Relaxed point defects in PdAuSc2 (Fm-3m)

Each is one defect in a periodic cell, named by the atoms that it adds and removes. Nearby atoms may have rearranged, and its site needn't be the most stable one. Unless it was free, the lattice is the bulk crystal's, which may come from another functional.

One Sc vacancy (Au12Pd12Sc23), relaxed in r2SCAN:
47
Lattice="0 6.68 -6.68 0 -6.68 -6.68 -10.02 0 10.02" pbc="T T T"
Au -0.112 -0.128 -9.9
Sc -1.777 -1.672 -8.382
Sc -1.635 1.679 -8.322
Au -0.136 -3.182 -6.824
Au -3.34 0.025 -6.68
Pd -3.34 3.286 -6.68
Sc -1.401 -5.014 -5.038
Sc -4.903 -1.672 -4.978
Sc -1.65 -1.632 -5.003
Sc -5.045 1.679 -5.038
Sc -1.665 1.677 -4.983
Sc -1.676 4.975 -5.028
Au -6.568 -0.128 -3.46
Pd -3.244 -6.577 -3.425
Au -3.252 -3.456 -3.442
Pd -3.436 0.103 -3.255
Pd -0.161 -3.178 -3.188
Au -3.428 3.224 -3.238
Sc -5.015 -5.003 -1.697
Sc -5.004 -1.705 -1.652
Sc -1.752 -1.671 -1.681
Sc -8.35 -1.475 -1.67
Sc -1.673 1.657 -1.687
Sc -5.03 5.048 -1.677
Sc -5.279 1.666 -1.642
Pd -0.178 -0.19 -0.152
Au -6.767 -3.371 -0.023
Pd -9.969 -3.336 -0.037
Au -3.34 0.12 0
Pd -3.34 3.276 0
Au -6.544 3.498 0.144
Pd -6.502 -0.19 0.152
Sc -8.336 1.672 1.45
Sc -8.338 -1.669 1.666
Sc -4.928 -1.671 1.681
Sc -5.007 1.657 1.687
Sc -8.362 5.011 1.674
Sc -8.364 -5.008 1.89
Pd -6.519 -3.178 3.188
Pd -9.981 0.018 3.359
Au -6.774 0.014 3.363
Au -9.933 3.309 3.363
Pd -6.731 3.344 3.377
Sc -8.35 -1.882 5.01
Sc -8.35 1.665 5.01
Au -9.926 0.014 6.657
Pd -6.719 0.018 6.661

One Pd vacancy (Au12Pd11Sc24), relaxed in r2SCAN:
47
Lattice="0 6.68 -6.68 0 -6.68 -6.68 -10.02 0 10.02" pbc="T T T"
Au -0.014 0 -10.062
Sc -1.669 -1.66 -8.347
Sc -1.669 1.66 -8.347
Au 0 -3.363 -6.68
Pd -3.275 -3.33 -6.681
Pd -6.598 0 -6.689
Au -3.38 0 -6.675
Pd 0 0 -6.68
Pd -3.275 3.33 -6.681
Au 0 3.363 -6.68
Sc -1.66 -5.028 -5.025
Sc -5.02 -1.693 -5.013
Sc -1.669 -1.655 -5.005
Sc -5.02 1.693 -5.013
Sc -1.669 1.655 -5.005
Sc -1.66 5.028 -5.025
Pd -3.486 0 -3.357
Au -3.253 -3.337 -3.337
Pd 0 -3.34 -3.34
Au -6.687 0 -3.338
Au -3.253 3.337 -3.337
Pd 0 3.34 -3.34
Sc -5.01 -4.991 -1.67
Sc -5.01 -1.692 -1.67
Sc -8.36 -1.646 -1.681
Sc -1.66 -1.646 -1.659
Sc -8.36 1.646 -1.681
Sc -1.66 1.646 -1.659
Sc -5.01 1.692 -1.67
Sc -5.01 4.991 -1.67
Au -6.767 -3.337 -0.003
Pd -6.534 0 0.017
Au -3.333 0 -0.002
Au -6.767 3.337 -0.003
Sc -8.36 -5.028 1.685
Sc -8.351 -1.655 1.665
Sc -5 -1.693 1.673
Sc -8.351 1.655 1.665
Sc -5 1.693 1.673
Sc -8.36 5.028 1.685
Pd -6.745 -3.33 3.341
Au -6.64 0 3.335
Pd -3.422 0 3.349
Pd -6.745 3.33 3.341
Sc -8.351 -1.66 5.007
Sc -8.351 1.66 5.007
Au -10.006 0 6.722

One Au vacancy (Au11Pd12Sc24), relaxed in r2SCAN:
47
Lattice="0 6.68 -6.68 0 -6.68 -6.68 -10.02 0 10.02" pbc="T T T"
Sc -1.686 -1.63 -8.357
Sc -1.654 1.63 -8.344
Pd -3.296 -3.34 -6.674
Au -0.126 -3.34 -6.691
Au -3.435 -0.004 -6.681
Pd -3.259 3.34 -6.684
Au -0.086 3.34 -6.668
Sc -1.67 -5.053 -5.01
Sc -5.046 -1.728 -5.039
Sc -1.67 -1.627 -5.01
Sc -1.67 1.632 -5.01
Sc -5.011 1.679 -4.997
Sc -1.67 5.048 -5.01
Au -3.254 3.34 -3.352
Au -3.214 -3.34 -3.329
Pd -0.044 -3.34 -3.346
Pd -9.833 -0.005 -3.342
Au -6.68 0 -3.34
Pd -3.527 0.005 -3.338
Pd -6.678 3.34 -3.34
Pd -0.081 3.34 -3.336
Sc -5.004 -4.997 -1.689
Sc -8.349 -1.679 -1.683
Sc -5.004 -1.683 -1.689
Sc -1.654 -1.63 -1.664
Sc -1.686 1.63 -1.677
Sc -8.314 1.728 -1.641
Sc -5.053 1.725 -1.634
Sc -5.053 4.955 -1.634
Pd -6.68 -6.662 0
Au -6.68 -3.34 0
Au -9.925 0.004 0.001
Pd -6.68 -0.018 0
Au -3.435 0.004 -0.001
Sc -8.307 1.725 1.634
Sc -5.046 1.728 1.641
Sc -8.307 4.955 1.634
Sc -8.356 -4.997 1.689
Sc -8.356 -1.683 1.689
Sc -5.011 -1.679 1.683
Pd -9.833 0.005 3.338
Au -6.68 0 3.34
Pd -3.527 -0.005 3.342
Pd -6.682 3.34 3.34
Sc -8.314 -1.728 5.039
Sc -8.349 1.679 4.997
Au -9.925 -0.004 6.681
